Relaxed structures from a DFT study of the aqueous cleavage of the Y-O bond of Y(OH)2(H2O)-OY(OH)2(H2O) (a cluster model of Y2O3) by HF2⁻; 3 further explicit waters

They can include metastable forms and fragments. Learned potentials proposed many of the starting structures.

The reactants' complex (2 F, 15 H, 10 O and 2 Y atoms, charge -1, singlet), relaxed in B3LYP-D4 in a continuum of water:
29
pbc="F F F"
O 1.744 -3.158 2.004
Y 1.191 -1.315 1.064
O 1.572 0.361 2.429
O -1.096 -1.055 1.539
O 0.434 -1.475 -1.075
Y -1.257 -0.132 -1.712
O 0.262 1.609 -1.281
O -1.514 -0.212 -3.829
O -2.497 -1.606 -0.619
F 2.693 1.042 -1.743
F -2.161 1.3 1.808
O -2.705 1.424 -0.646
O 0.205 2.365 1.309
O 3.159 -0.742 -0.103
H 1.69 -4.049 1.634
H 2.457 0.587 2.746
H -1.462 -0.144 1.734
H 1.146 -1.575 -1.723
H 0.251 1.93 -0.336
H -2.079 -0.776 -4.374
H -1.689 -1.383 0.788
H -3.435 -1.417 -0.478
H 1.23 1.396 -1.485
H -2.537 1.414 0.358
H -2.611 2.348 -0.924
H 0.785 1.673 1.743
H -0.709 2.061 1.54
H 3.927 -0.483 0.426
H 3.006 0.012 -0.795

The products' complex (2 F, 15 H, 10 O and 2 Y atoms, charge -1, singlet), relaxed in B3LYP-D4 in a continuum of water:
29
pbc="F F F"
O -2.33 1.753 -0.39
Y -1.648 0.068 0.903
O -3.166 -0.196 2.408
O 0.078 1.374 1.569
O -0.149 -1.669 1.633
Y 2.067 -0.834 -1.124
O 1.198 -2.704 -0.371
O 0.035 -0.665 -2.327
O 1.503 1.389 -0.601
F 3.413 -1.107 -2.71
F 3.395 -0.638 0.556
O -1.945 -1.333 -0.82
O -0.564 2.035 -2.27
O 1.905 -0.155 2.77
H 0.87 1.763 -1.261
H -0.764 -0.984 -1.761
H -0.108 2.276 1.863
H -1.306 1.986 -1.569
H 1.784 -3.409 -0.062
H -0.185 0.269 -2.539
H 0.986 1.432 0.278
H 0.333 -2.142 0.88
H -3.918 0.375 2.611
H -0.753 2.796 -2.837
H -1.897 -2.282 -0.638
H 0.577 -1.275 2.171
H -3.21 1.677 -0.787
H 2.525 -0.325 2.025
H 1.273 0.525 2.402

An intermediate (2 F, 15 H, 10 O and 2 Y atoms, charge -1, singlet), relaxed in B3LYP-D4 in a continuum of water:
29
pbc="F F F"
O -0.347 -1.203 1.939
Y -0.925 -1.715 -0.134
O -1.644 -3.737 -0.529
O -2.894 -0.739 -0.349
O -0.059 0.048 -1.247
Y 0.834 1.793 -0.049
O 1.919 0.083 1.293
O -0.715 3.001 -1.047
O -0.672 1.433 1.763
F 1.96 3.425 0.735
F 3.217 -1.112 -0.652
O 2.724 1.268 -1.443
O -2.878 1.883 0.226
O 1.198 -2.661 -0.799
H 1.203 -0.516 1.641
H -2.572 -3.975 -0.654
H -3.751 -1.177 -0.267
H -0.511 0.321 -2.057
H 2.466 -0.459 0.666
H -0.736 3.964 -0.953
H -0.65 0.455 1.978
H -1.573 1.604 1.382
H -0.485 -1.72 2.743
H 3 0.323 -1.22
H 3.517 1.814 -1.332
H -2.924 0.92 -0.045
H -2.181 2.299 -0.347
H 1.457 -3.539 -0.484
H 2.024 -2.084 -0.761

An intermediate (2 F, 15 H, 10 O and 2 Y atoms, charge -1, singlet), relaxed in B3LYP-D4 in a continuum of water:
29
pbc="F F F"
O -2.527 1.675 -0.446
Y -1.741 0.009 0.79
O -3.1 -0.649 2.323
O -0.192 1.358 1.711
O 0.008 -1.425 0.659
Y 1.616 -1.159 -0.967
O 3.072 -0.896 0.954
O -0.03 -0.99 -2.498
O 1.282 1.207 -0.516
F 3.273 -0.623 -2.223
F 1.973 -3.259 -1.073
O -2.263 -1.208 -1.222
O -0.662 1.671 -2.412
O 1.917 0.433 2.956
H 0.655 1.54 -1.205
H 0.032 -1.405 -3.37
H -0.425 2.264 1.959
H -1.39 1.699 -1.728
H 2.67 -0.406 1.73
H -1.418 -1.177 -1.8
H 0.8 1.356 0.35
H -0.217 -2.352 0.82
H -3.933 -0.248 2.602
H -0.494 0.704 -2.56
H -2.97 -0.827 -1.763
H 1.073 0.8 2.533
H -2.561 2.56 -0.057
H 3.936 -0.486 0.798
H 1.615 -0.169 3.653

An intermediate (2 F, 15 H, 10 O and 2 Y atoms, charge -1, singlet), relaxed in B3LYP-D4 in a continuum of water:
29
pbc="F F F"
O -2.511 1.667 -0.44
Y -1.715 0.065 0.858
O -3.04 -0.196 2.527
O 0.003 1.301 1.674
O 0.21 -1.503 0.915
Y 1.899 -1.098 -0.955
O 3.353 -0.868 0.7
O -0.129 -0.953 -2.233
O 1.364 1.209 -0.56
F 3.109 -0.628 -2.624
F 1.865 -3.219 -1.14
O -2.156 -1.477 -0.704
O -0.692 1.763 -2.312
O 1.731 -0.442 2.768
H 0.723 1.546 -1.227
H -0.948 -1.226 -1.687
H -0.184 2.195 1.995
H -1.445 1.805 -1.631
H 4.114 -0.277 0.618
H -0.317 -0.018 -2.471
H 0.893 1.327 0.329
H -0.055 -2.436 0.962
H -3.89 -0.655 2.551
H -0.863 2.451 -2.971
H -2.993 -1.396 -1.182
H 0.743 -1.299 1.744
H -2.691 2.538 -0.057
H 2.442 -0.518 2.064
H 1.18 0.341 2.49
